Relaxed structures from a DFT study of these cases:
- tetrakis(dimethylamido)hafnium adsorbed on a full inhibitor layer of aniline (bound by aniline + OH* → C6H6N* + H2O; 2.7 per nm²), less one molecule per cell, on amorphous TiO2 with 4.1 OH per nm²
- the reaction O-H* + Hf(NMe2)4 → O-Hf(NMe2)3* + HNMe2 (Hf(NMe2)4 = tetrakis(dimethylamido)hafnium) at a full inhibitor layer of aniline (bound by aniline + OH* → C6H6N* + H2O; 2.7 per nm²), less one molecule per cell, on amorphous TiO2 with 4.1 OH per nm²
- the reaction [C6H5N]H* + Hf(NMe2)4 → [C6H5N]Hf(NMe2)3* + HNMe2 (Hf(NMe2)4 = tetrakis(dimethylamido)hafnium) at a full inhibitor layer of aniline (bound by aniline + OH* → C6H6N* + H2O; 2.7 per nm²), less one molecule per cell, on amorphous TiO2 with 4.1 OH per nm²
- the reaction [C6H5N]H* + Hf(NMe2)4 → [C6H5N]Hf(NMe2)3* + HNMe2 (Hf(NMe2)4 = tetrakis(dimethylamido)hafnium) at a full inhibitor layer of aniline (bound by aniline + OH* → C6H6N* + H2O; 2.7 per nm²) on amorphous TiO2 with 4.1 OH per nm²
- the reaction O-H* + Hf(NMe2)4 → O-Hf(NMe2)3* + HNMe2 (Hf(NMe2)4 = tetrakis(dimethylamido)hafnium) at a full inhibitor layer of aniline (bound by aniline + OH* → C6H6N* + H2O; 2.7 per nm²) on amorphous TiO2 with 4.1 OH per nm²
- tetrakis(dimethylamido)hafnium adsorbed on a full inhibitor layer of aniline (bound by aniline + OH* → C6H6N* + H2O; 2.7 per nm²) on amorphous TiO2 with 4.1 OH per nm²

They can include metastable forms and reference structures, such as a clean host or a free molecule. Learned potentials proposed many of the starting structures, and made any amorphous part.

A slab (C26H45HfN7O72Ti36), relaxed in r2SCAN+rVV10 with the first 47 atoms held:
187
Lattice="13 0 0 -6.5 11.2583 0 0 0 30" pbc="T T F"
O 7.145 3.862 6
O -3.152 5.491 6.403
O 4.19 3.112 6.476
O 3.922 0.177 6.751
Ti 8.773 4.061 6.781
O -2.293 8.465 6.923
O 9.6 2.466 7.042
Ti 5.65 3.967 7.07
Ti -2.344 6.75 7.475
Ti 3.905 1.723 7.724
O 5.365 5.664 7.66
Ti -2.189 10.043 7.885
O -0.652 6.258 7.987
Ti 9.406 1.253 8.396
O 8.118 4.448 8.43
O 4.618 8.38 8.356
O 4.009 11.092 8.418
O 5.609 2.754 8.466
O 7.615 0.843 8.588
O 2.293 1.978 8.579
O -0.467 9.516 8.633
O -3.709 9.711 8.83
Ti 5.281 6.845 9.042
O 4.681 0.531 9.054
O -3.212 6.684 9.059
O 7.301 7.459 9.077
O 1.489 4.777 9.332
O 6.505 10.214 9.357
Ti 4.756 9.804 9.48
Ti 6.247 1.338 9.596
Ti 8.244 5.801 9.605
Ti 0.101 5.889 9.558
Ti -5.105 9.102 9.731
O 9.809 2.031 9.945
O 3.756 6.204 9.909
Ti 1.299 1.832 10.098
Ti 0.307 9.35 10.187
O 2.165 9.78 10.227
O -0.526 1.768 10.281
O 6.402 5.481 10.282
O 0.693 7.411 10.531
Ti 2.87 4.807 10.566
O -1.097 5.112 10.661
O 4.293 3.589 10.766
O 5.373 8.192 10.752
O -0.17 11.157 10.923
O 1.778 0.325 10.963
O 6.803 2.561 11.09
Ti 10.98 1.417 11.196
O 8.888 5.04 11.161
O 1.806 3.084 11.341
O -1.358 8.969 11.28
O 4.408 10.709 11.28
Ti 5.818 4.221 11.419
O -4.357 8.775 11.424
Ti -2.46 4.956 11.825
Ti 2.667 10.157 11.946
O 10.714 3.054 12.119
O 1.94 5.532 12.087
O 8.837 0.742 12.15
O 4.658 5.594 12.3
Ti 1.529 7.308 12.283
Ti 5.038 7.502 12.349
O 3.128 8.151 12.297
Ti -2.798 8.599 12.329
O -2.429 6.771 12.518
O 0.947 9.361 12.459
Ti 2.15 0.042 12.716
Ti 7.531 1.872 12.736
Ti -0.706 10.453 12.665
O -2.666 10.638 12.715
O 6.786 6.946 12.974
O 11.881 1.174 13.137
Ti 1.802 3.349 13.217
O 6.203 3.856 13.322
O 6.379 0.702 13.547
O 5.428 8.928 13.514
O -5.628 10.285 13.536
O 2.08 1.604 13.561
O -2.267 4.737 13.76
Ti -1.539 2.996 13.88
O 0.174 3.665 13.928
O 0.617 6.934 13.929
Ti 5.436 10.778 13.92
H 0.351 6.006 14.042
Ti 7.297 8.296 14.003
O -1.202 9.155 13.974
O 8.406 2.726 14.071
Ti 4.663 4.98 14.098
O -3.798 8.168 14.062
O 3.486 10.491 14.054
O 3.177 3.984 14.214
Ti -2.916 6.436 14.408
O 4.113 6.716 14.498
Ti 7.402 4.251 14.938
O 8.591 5.596 15.047
H 7.193 0.514 15.262
Ti -0.357 8.24 15.28
O 10.685 2.494 15.437
O 5.849 5.11 15.517
O -1.54 6.771 15.459
O 1.316 9.023 15.532
O 6.698 7.93 15.689
Ti 2.767 10.065 15.679
O 7.98 0.461 15.835
N 5.978 11.046 15.782
Ti 4.976 7.33 15.993
C 0.681 0.432 16.181
Ti 9.069 2.026 16.169
H -4.69 9.866 16.195
H 5.974 10.096 16.166
O 4.02 8.873 16.266
C -4.651 10.938 16.338
C 0.729 1.803 16.425
H -0.177 2.388 16.353
O 7.718 3.235 16.399
H 2.183 6.708 16.427
H -3.462 8.258 16.521
H 11.074 0.26 16.566
C 3.049 0.287 16.683
C 1.93 2.41 16.774
H -2.561 10.934 16.788
O 10.106 0.273 16.877
C 3.095 1.662 16.888
H 1.952 3.479 16.953
H 4.03 2.149 17.145
N -0.927 8.789 17.076
H -0.005 5.959 17.309
H 10.301 4.388 17.398
C 2.129 6.178 17.374
C -3.173 7.985 17.527
N 4.532 6.395 17.63
H -0.127 9.149 17.587
H -1.468 3.196 17.862
C 0.903 5.758 17.87
H 7.904 7.205 18.008
C -1.863 8.255 17.951
C 10.562 3.616 18.133
C 3.315 5.932 18.093
H 5.312 5.976 18.13
N 9.519 2.564 18.205
H 6.884 9.832 18.237
H 5.173 9.378 18.342
C -4.096 7.4 18.381
H 8.12 4.131 18.524
H 1.714 8.621 18.459
H 7.487 2.52 18.83
C 8.371 3.149 18.932
C 5.979 9.908 18.859
H 0.219 10.74 18.871
N 12.12 0.033 19.103
H 1.125 0.679 19.086
H -2.357 4.12 19.099
C 0.823 5.074 19.08
H 3.365 8.68 19.053
Hf 10.177 0.623 19.167
C 3.222 5.21 19.295
C -1.527 7.942 19.279
C 2.348 9.01 19.269
N 2.27 10.45 19.384
H -0.14 4.77 19.472
H -0.515 8.126 19.624
C 0.222 0.758 19.705
C -3.746 7.081 19.689
C 0.926 10.9 19.699
H -0.007 1.823 19.795
C 1.992 4.792 19.778
H 6.195 9.365 19.792
H 7.416 0.71 19.934
H 4.128 4.995 19.852
H 8.622 3.249 19.992
C -2.456 7.364 20.131
H 2.022 8.512 20.195
H 8.532 6.628 20.359
H 0.525 10.378 20.579
H 0.464 0.377 20.709
H -1.552 3.026 20.686
H 1.948 4.242 20.712
N 10.108 1.436 21.058
H -2.166 7.124 21.148
C 10.822 2.622 21.483
H 10.139 3.429 21.8
H 2.368 11.226 21.912
C 9.346 0.909 22.175
H 11.48 2.41 22.339
H 8.566 1.612 22.51
H 9.997 0.722 23.042

A slab (C26H45HfN7O72Ti36), relaxed in r2SCAN+rVV10 with the first 47 atoms held:
187
Lattice="13 0 0 -6.5 11.2583 0 0 0 30" pbc="T T F"
O 7.145 3.862 6
O -3.152 5.491 6.403
O 4.19 3.112 6.476
O 3.922 0.177 6.751
Ti 8.773 4.061 6.781
O -2.293 8.465 6.923
O 9.6 2.466 7.042
Ti 5.65 3.967 7.07
Ti -2.344 6.75 7.475
Ti 3.905 1.723 7.724
O 5.365 5.664 7.66
Ti -2.189 10.043 7.885
O -0.652 6.258 7.987
Ti 9.406 1.253 8.396
O 8.118 4.448 8.43
O 4.618 8.38 8.356
O 4.009 11.092 8.418
O 5.609 2.754 8.466
O 7.615 0.843 8.588
O 2.293 1.978 8.579
O -0.467 9.516 8.633
O -3.709 9.711 8.83
Ti 5.281 6.845 9.042
O 4.681 0.531 9.054
O -3.212 6.684 9.059
O 7.301 7.459 9.077
O 1.489 4.777 9.332
O 6.505 10.214 9.357
Ti 4.756 9.804 9.48
Ti 6.247 1.338 9.596
Ti 8.244 5.801 9.605
Ti 0.101 5.889 9.558
Ti -5.105 9.102 9.731
O 9.809 2.031 9.945
O 3.756 6.204 9.909
Ti 1.299 1.832 10.098
Ti 0.307 9.35 10.187
O 2.165 9.78 10.227
O -0.526 1.768 10.281
O 6.402 5.481 10.282
O 0.693 7.411 10.531
Ti 2.87 4.807 10.566
O -1.097 5.112 10.661
O 4.293 3.589 10.766
O 5.373 8.192 10.752
O -0.17 11.157 10.923
O 1.778 0.325 10.963
O 6.815 2.563 11.086
Ti 10.984 1.43 11.204
O 8.862 5.036 11.158
O 1.809 3.087 11.336
O -1.359 8.983 11.289
O 4.43 10.702 11.349
Ti 5.823 4.217 11.418
O -4.375 8.776 11.428
Ti -2.475 4.965 11.803
Ti 2.641 10.144 11.956
O 10.694 3.068 12.098
O 1.947 5.53 12.09
O 8.826 0.73 12.164
O 4.657 5.572 12.299
Ti 1.528 7.306 12.287
Ti 5.04 7.472 12.335
O 3.124 8.151 12.297
Ti -2.813 8.6 12.328
O -2.456 6.784 12.485
O 0.944 9.36 12.465
Ti 2.126 0.046 12.726
Ti 7.536 1.885 12.734
Ti -0.734 10.456 12.665
O -2.682 10.635 12.728
O 6.789 6.938 12.959
O 11.896 1.218 13.115
Ti 1.826 3.365 13.212
O 6.218 3.845 13.326
O 6.343 0.735 13.507
O 5.427 8.911 13.463
O -5.639 10.286 13.542
O 2.074 1.615 13.562
O -2.251 4.763 13.711
Ti -1.498 3.028 13.849
Ti 5.286 10.754 13.78
O 0.214 3.717 13.927
O 0.62 6.931 13.933
H 0.337 6.005 14.029
Ti 7.301 8.313 13.967
O -1.186 9.173 14.002
O 8.435 2.727 14.077
Ti 4.692 4.969 14.101
O -3.8 8.172 14.056
O 3.544 10.528 14.148
O 3.202 3.982 14.226
Ti -2.928 6.423 14.393
O 4.142 6.724 14.481
Ti 7.413 4.227 14.978
H 7.204 0.511 15.072
O 8.606 5.573 15.068
Ti -0.358 8.216 15.294
O 10.755 2.623 15.414
O -1.547 6.736 15.428
O 5.86 5.119 15.524
O 1.289 8.991 15.621
O 7.97 0.47 15.672
O 6.7 7.971 15.662
N 5.999 11.068 15.796
Ti 4.994 7.335 15.977
Ti 2.699 10.069 15.993
Ti 9.116 2.008 16.057
H 11.695 0.297 16.241
C 0.759 0.402 16.168
H 2.297 6.452 16.175
H -4.715 9.781 16.182
H 5.958 10.113 16.161
H -0.014 2.401 16.306
O 4.06 8.884 16.307
C -4.622 10.85 16.314
C 0.858 1.767 16.406
O 7.724 3.198 16.412
H -3.504 8.144 16.479
C 3.106 0.145 16.657
O 10.097 0.458 16.711
C 2.083 2.317 16.763
H -2.532 10.753 16.758
C 3.211 1.514 16.874
H 2.154 3.382 16.941
H 0.067 5.741 16.957
H 4.166 1.957 17.134
N -0.972 8.648 17.116
C 2.183 6.027 17.168
C -3.25 7.89 17.499
C 0.929 5.631 17.609
N 4.541 6.386 17.612
H 0.192 10.774 17.643
H -0.155 8.898 17.659
H -2.127 4.14 17.767
H -1.319 2.574 17.887
H 7.795 7.177 17.94
C 3.309 5.901 18.005
C -1.946 8.139 17.956
N 9.572 2.502 18.19
H 5.298 6.026 18.184
N 2.185 10.142 18.172
C 10.874 3.182 18.301
C -4.214 7.36 18.341
H 7.642 0.738 18.41
H 6.803 9.743 18.357
C 0.949 10.907 18.418
H 8.571 4.338 18.507
H 5.115 9.237 18.528
H 1.46 8.166 18.567
Hf 10.065 0.439 18.81
H 7.597 2.908 18.836
H 3.174 8.402 18.806
C 8.6 3.324 18.917
C 0.76 5.091 18.881
C 2.204 8.884 18.924
C 5.908 9.833 18.992
H 0.957 0.765 19.11
H -0.226 4.821 19.233
N 5.501 11.219 19.151
C 3.133 5.301 19.264
C -1.663 7.852 19.305
H -1.905 3.389 19.358
H 0.528 10.662 19.396
C 0.06 0.753 19.743
C 1.874 4.91 19.694
C -3.919 7.073 19.67
H -0.659 8.026 19.681
H -0.257 1.788 19.89
H 3.995 5.173 19.911
H 8.881 3.383 19.975
H 2.028 9.071 19.992
H 6.158 9.369 19.959
C -2.635 7.333 20.145
H 8.325 6.662 20.328
H 7.465 1.433 20.566
H 0.352 0.351 20.725
H 1.764 4.468 20.677
N 9.389 0.577 20.773
H -2.386 7.121 21.179
C 8.131 1.034 21.33
H 4.674 10.976 21.512
H 7.599 0.219 21.846
C 10.217 0.094 21.873
H 8.289 1.828 22.076
H 3.216 10.539 22.419
H 10.417 0.892 22.604

A slab (C18H21N3O72Ti36), relaxed in r2SCAN+rVV10 with the first 47 atoms held:
150
Lattice="13 0 0 -6.5 11.2583 0 0 0 30" pbc="T T F"
O 7.145 3.862 6
O -3.152 5.491 6.403
O 4.19 3.112 6.476
O 3.922 0.177 6.751
Ti 8.773 4.061 6.781
O -2.293 8.465 6.923
O 9.6 2.466 7.042
Ti 5.65 3.967 7.07
Ti -2.344 6.75 7.475
Ti 3.905 1.723 7.724
O 5.365 5.664 7.66
Ti -2.189 10.043 7.885
O -0.652 6.258 7.987
Ti 9.406 1.253 8.396
O 8.118 4.448 8.43
O 4.618 8.38 8.356
O 4.009 11.092 8.418
O 5.609 2.754 8.466
O 7.615 0.843 8.588
O 2.293 1.978 8.579
O -0.467 9.516 8.633
O -3.709 9.711 8.83
Ti 5.281 6.845 9.042
O 4.681 0.531 9.054
O -3.212 6.684 9.059
O 7.301 7.459 9.077
O 1.489 4.777 9.332
O 6.505 10.214 9.357
Ti 4.756 9.804 9.48
Ti 6.247 1.338 9.596
Ti 8.244 5.801 9.605
Ti 0.101 5.889 9.558
Ti -5.105 9.102 9.731
O 9.809 2.031 9.945
O 3.756 6.204 9.909
Ti 1.299 1.832 10.098
Ti 0.307 9.35 10.187
O 2.165 9.78 10.227
O -0.526 1.768 10.281
O 6.402 5.481 10.282
O 0.693 7.411 10.531
Ti 2.87 4.807 10.566
O -1.097 5.112 10.661
O 4.293 3.589 10.766
O 5.373 8.192 10.752
O -0.17 11.157 10.923
O 1.778 0.325 10.963
O 6.784 2.574 11.062
Ti 10.989 1.418 11.193
O 8.902 5.038 11.157
O 1.806 3.088 11.332
O -1.371 8.974 11.306
O 4.388 10.724 11.27
Ti 5.809 4.256 11.437
O -4.386 8.718 11.414
Ti -2.454 4.949 11.833
Ti 2.661 10.151 11.955
O 10.712 3.046 12.142
O 1.967 5.523 12.1
O 8.77 0.732 12.155
Ti 1.526 7.308 12.287
O 3.137 8.145 12.348
Ti -2.852 8.574 12.325
O 4.7 5.607 12.352
Ti 5.062 7.519 12.373
O 0.944 9.349 12.446
O -2.43 6.762 12.533
Ti 2.139 0.08 12.732
Ti 7.436 1.846 12.675
Ti -0.754 10.401 12.653
O -2.714 10.584 12.73
O 6.809 6.993 12.982
O 11.94 1.174 13.121
Ti 1.855 3.402 13.203
O 6.335 3.888 13.302
O 6.247 0.75 13.466
O 2.112 1.65 13.562
O 5.434 8.945 13.575
O -5.614 10.302 13.552
O -2.251 4.735 13.78
Ti -1.457 2.996 13.868
O 0.235 3.729 13.911
O 0.538 6.909 13.867
H 0.31 5.97 13.98
Ti 7.309 8.326 14.037
O -1.137 9.226 14.049
O 3.482 10.516 14.024
Ti 5.449 10.809 13.981
O 8.361 2.599 14.127
O -3.777 8.178 14.065
O 3.254 4.009 14.195
Ti 4.759 4.96 14.175
Ti -2.919 6.422 14.418
O 4.293 6.682 14.62
H 7.064 0.367 15.012
Ti 7.481 4.175 15.036
O 8.529 5.623 15.003
Ti -0.345 8.224 15.328
O 10.745 2.444 15.368
O -1.599 6.822 15.522
O 1.402 8.871 15.498
O 7.832 0.344 15.615
O 5.881 4.721 15.649
Ti 2.713 10.077 15.626
O 6.748 7.963 15.736
Ti 9.031 1.886 15.794
N 5.998 11.114 15.809
Ti 4.995 7.535 16.09
H -4.587 10.059 16.148
C 0.671 0.556 16.212
H 5.988 10.191 16.246
C -4.614 11.128 16.319
O 4.047 9.04 16.358
C 0.641 1.92 16.504
H -0.304 2.445 16.497
O 8.14 3.217 16.532
H -3.344 8.259 16.613
C 3.052 0.543 16.654
H -2.519 11.245 16.724
O 9.839 0.364 16.803
H 10.819 0.358 16.798
C 1.812 2.591 16.836
C 3.022 1.912 16.895
H 3.931 2.447 17.145
H 1.773 3.651 17.059
N -0.807 8.971 17.061
H 2.261 7.403 17.189
H -0.005 9.432 17.479
N 4.704 6.45 17.637
C -3.098 8.391 17.658
H 5.489 5.846 17.866
C 2.3 6.612 17.929
C -1.801 8.79 18.013
C 3.536 6.03 18.256
H 0.188 6.643 18.277
H 7.931 7.915 18.316
C 1.133 6.179 18.542
C -4.073 8.213 18.625
C 3.556 5.001 19.211
C -1.528 9.016 19.373
H 4.503 4.539 19.471
C 1.164 5.162 19.491
H -0.529 9.324 19.665
C 2.384 4.578 19.817
H 0.25 4.827 19.963
C -3.79 8.432 19.969
C -2.51 8.84 20.333
H 2.424 3.778 20.547
H -4.557 8.297 20.721
H -2.273 9.02 21.375

A slab (C18H21N3O72Ti36), relaxed in r2SCAN+rVV10 with the first 47 atoms held:
150
Lattice="13 0 0 -6.5 11.2583 0 0 0 30" pbc="T T F"
O 7.145 3.862 6
O -3.152 5.491 6.403
O 4.19 3.112 6.476
O 3.922 0.177 6.751
Ti 8.773 4.061 6.781
O -2.293 8.465 6.923
O 9.6 2.466 7.042
Ti 5.65 3.967 7.07
Ti -2.344 6.75 7.475
Ti 3.905 1.723 7.724
O 5.365 5.664 7.66
Ti -2.189 10.043 7.885
O -0.652 6.258 7.987
Ti 9.406 1.253 8.396
O 8.118 4.448 8.43
O 4.618 8.38 8.356
O 4.009 11.092 8.418
O 5.609 2.754 8.466
O 7.615 0.843 8.588
O 2.293 1.978 8.579
O -0.467 9.516 8.633
O -3.709 9.711 8.83
Ti 5.281 6.845 9.042
O 4.681 0.531 9.054
O -3.212 6.684 9.059
O 7.301 7.459 9.077
O 1.489 4.777 9.332
O 6.505 10.214 9.357
Ti 4.756 9.804 9.48
Ti 6.247 1.338 9.596
Ti 8.244 5.801 9.605
Ti 0.101 5.889 9.558
Ti -5.105 9.102 9.731
O 9.809 2.031 9.945
O 3.756 6.204 9.909
Ti 1.299 1.832 10.098
Ti 0.307 9.35 10.187
O 2.165 9.78 10.227
O -0.526 1.768 10.281
O 6.402 5.481 10.282
O 0.693 7.411 10.531
Ti 2.87 4.807 10.566
O -1.097 5.112 10.661
O 4.293 3.589 10.766
O 5.373 8.192 10.752
O -0.17 11.157 10.923
O 1.778 0.325 10.963
O 6.789 2.578 11.055
Ti 10.989 1.416 11.195
O 8.898 5.052 11.161
O 1.806 3.086 11.335
O -1.353 8.967 11.33
O 4.4 10.709 11.283
Ti 5.81 4.257 11.441
O -4.39 8.704 11.411
Ti -2.457 4.951 11.831
Ti 2.662 10.153 11.956
O 10.691 3.063 12.125
O 1.962 5.518 12.101
O 8.775 0.731 12.155
Ti 1.532 7.306 12.284
Ti -2.857 8.564 12.313
O 4.698 5.593 12.375
Ti 5.073 7.501 12.368
O 3.142 8.134 12.354
O -2.412 6.76 12.543
O 0.954 9.349 12.455
Ti 2.153 0.076 12.726
Ti 7.446 1.865 12.671
Ti -0.742 10.397 12.67
O -2.71 10.56 12.734
O 6.828 6.971 12.953
O 11.873 1.199 13.065
Ti 1.85 3.397 13.206
O 6.364 3.877 13.295
O 6.254 0.772 13.451
O -5.637 10.292 13.5
O 2.13 1.644 13.554
O 5.443 8.891 13.597
O -2.269 4.724 13.79
Ti -1.483 2.989 13.858
O 0.217 3.683 13.913
O 0.538 6.913 13.866
Ti 5.47 10.8 13.906
H 0.288 5.98 13.971
Ti 7.319 8.307 14.008
O 3.514 10.516 14.038
O 8.393 2.595 14.136
O -3.757 8.186 14.052
O -1.081 9.298 14.125
O 3.234 4.018 14.204
Ti 4.757 4.952 14.205
Ti -2.92 6.423 14.421
O 4.325 6.66 14.686
H 7.106 0.372 14.936
Ti 7.493 4.162 15.029
O 8.519 5.627 15.004
Ti -0.311 8.212 15.347
O 10.773 2.396 15.399
O -1.588 6.819 15.504
O 1.442 8.831 15.514
N 12.572 0.156 15.603
O 7.854 0.337 15.565
Ti 2.73 10.059 15.637
O 5.882 4.636 15.656
O 6.814 7.947 15.714
H 11.876 0.887 15.792
Ti 9.032 1.875 15.809
H -4.68 9.959 15.935
C 0.793 0.577 16.148
Ti 5.057 7.612 16.093
C -4.582 11.006 16.18
O 4.055 9.075 16.408
O 8.164 3.21 16.539
C 3.155 0.253 16.562
C 0.921 1.896 16.614
H 0.05 2.543 16.636
H -3.307 8.348 16.612
H -2.482 10.855 16.56
O 9.73 0.325 16.909
C 3.286 1.581 16.952
C 2.156 2.391 17.001
H 2.356 7.254 17.113
N -0.741 8.843 17.133
H 4.253 1.979 17.236
H 10.606 0.235 17.301
H 2.236 3.421 17.33
N 4.858 6.522 17.645
H 0.077 9.231 17.593
C -3.055 8.309 17.663
H 5.683 5.983 17.894
C 2.446 6.512 17.9
C -1.738 8.578 18.062
H 0.332 6.399 18.223
C 3.718 6.044 18.272
H 7.949 7.861 18.259
C 1.306 6.026 18.524
C -4.039 8.047 18.601
C 3.801 5.072 19.282
C -1.452 8.591 19.438
C 1.4 5.069 19.531
H 4.776 4.695 19.573
H -0.437 8.797 19.764
C 2.655 4.596 19.899
H 0.507 4.693 20.013
C -3.743 8.052 19.96
C -2.443 8.329 20.37
H 2.745 3.842 20.672
H -4.517 7.854 20.691
H -2.196 8.343 21.425

A slab (C18H21N3O72Ti36), relaxed in r2SCAN+rVV10 with the first 47 atoms held:
150
Lattice="13 0 0 -6.5 11.2583 0 0 0 30" pbc="T T F"
O 7.145 3.862 6
O -3.152 5.491 6.403
O 4.19 3.112 6.476
O 3.922 0.177 6.751
Ti 8.773 4.061 6.781
O -2.293 8.465 6.923
O 9.6 2.466 7.042
Ti 5.65 3.967 7.07
Ti -2.344 6.75 7.475
Ti 3.905 1.723 7.724
O 5.365 5.664 7.66
Ti -2.189 10.043 7.885
O -0.652 6.258 7.987
Ti 9.406 1.253 8.396
O 8.118 4.448 8.43
O 4.618 8.38 8.356
O 4.009 11.092 8.418
O 5.609 2.754 8.466
O 7.615 0.843 8.588
O 2.293 1.978 8.579
O -0.467 9.516 8.633
O -3.709 9.711 8.83
Ti 5.281 6.845 9.042
O 4.681 0.531 9.054
O -3.212 6.684 9.059
O 7.301 7.459 9.077
O 1.489 4.777 9.332
O 6.505 10.214 9.357
Ti 4.756 9.804 9.48
Ti 6.247 1.338 9.596
Ti 8.244 5.801 9.605
Ti 0.101 5.889 9.558
Ti -5.105 9.102 9.731
O 9.809 2.031 9.945
O 3.756 6.204 9.909
Ti 1.299 1.832 10.098
Ti 0.307 9.35 10.187
O 2.165 9.78 10.227
O -0.526 1.768 10.281
O 6.402 5.481 10.282
O 0.693 7.411 10.531
Ti 2.87 4.807 10.566
O -1.097 5.112 10.661
O 4.293 3.589 10.766
O 5.373 8.192 10.752
O -0.17 11.157 10.923
O 1.778 0.325 10.963
O 6.788 2.578 11.056
Ti 10.988 1.416 11.195
O 8.897 5.049 11.16
O 1.806 3.086 11.335
O -1.352 8.967 11.328
O 4.398 10.709 11.279
Ti 5.81 4.258 11.442
O -4.388 8.712 11.412
Ti -2.458 4.95 11.83
Ti 2.663 10.152 11.955
O 10.692 3.062 12.124
O 1.963 5.521 12.098
O 8.777 0.731 12.153
Ti 1.533 7.306 12.283
Ti -2.854 8.565 12.314
O 4.7 5.596 12.374
Ti 5.073 7.503 12.37
O 3.143 8.137 12.354
O -2.415 6.759 12.54
O 0.953 9.35 12.454
Ti 2.152 0.07 12.724
Ti 7.45 1.864 12.671
Ti -0.741 10.4 12.668
O -2.707 10.563 12.733
O 6.831 6.975 12.95
O 11.874 1.197 13.067
Ti 1.85 3.388 13.207
O 6.364 3.881 13.295
O 6.257 0.772 13.45
O -5.639 10.29 13.505
O 2.126 1.636 13.554
O 5.441 8.889 13.606
O -2.269 4.722 13.788
Ti -1.482 2.989 13.859
O 0.218 3.681 13.916
O 0.537 6.91 13.863
Ti 5.47 10.802 13.917
H 0.288 5.978 13.97
Ti 7.321 8.308 14.009
O 3.517 10.522 14.039
O 8.394 2.595 14.136
O -3.755 8.188 14.051
O -1.085 9.295 14.122
O 3.237 4.01 14.197
Ti 4.759 4.948 14.205
Ti -2.922 6.422 14.42
O 4.325 6.654 14.688
H 7.104 0.37 14.942
Ti 7.492 4.16 15.032
O 8.517 5.627 15.004
Ti -0.308 8.208 15.338
O 10.774 2.398 15.4
O -1.587 6.816 15.497
O 1.447 8.831 15.499
N 12.573 0.163 15.613
O 7.854 0.337 15.568
Ti 2.729 10.059 15.636
O 5.88 4.628 15.657
O 6.819 7.947 15.717
H 11.881 0.896 15.804
Ti 9.035 1.875 15.81
H -4.696 9.949 15.948
Ti 5.061 7.615 16.088
C 0.798 0.577 16.154
C -4.585 10.996 16.187
O 4.057 9.078 16.405
O 8.166 3.208 16.541
C 3.158 0.233 16.562
C 0.938 1.896 16.619
H 0.072 2.55 16.643
H -3.295 8.389 16.598
H -2.484 10.828 16.559
O 9.733 0.327 16.908
C 3.301 1.561 16.948
C 2.178 2.381 17
H 2.363 7.177 17.001
N -0.725 8.818 17.137
H 4.273 1.95 17.229
H 10.61 0.234 17.297
H 2.268 3.41 17.328
N 4.861 6.527 17.642
C -3.045 8.298 17.646
H 0.098 9.177 17.611
C 2.444 6.466 17.816
H 5.691 6.015 17.929
H 0.323 6.317 18.076
C -1.725 8.529 18.057
C 3.712 6.042 18.248
H 7.953 7.847 18.221
C 1.294 5.976 18.42
C -4.033 8.004 18.571
C 3.784 5.106 19.291
C -1.437 8.473 19.43
C 1.375 5.056 19.461
H 4.757 4.765 19.629
H -0.42 8.651 19.765
C 2.628 4.624 19.886
H 0.475 4.676 19.927
C -3.736 7.938 19.928
C -2.432 8.179 20.35
H 8.489 7.712 20.649
H 2.707 3.9 20.688
H -2.186 8.139 21.404
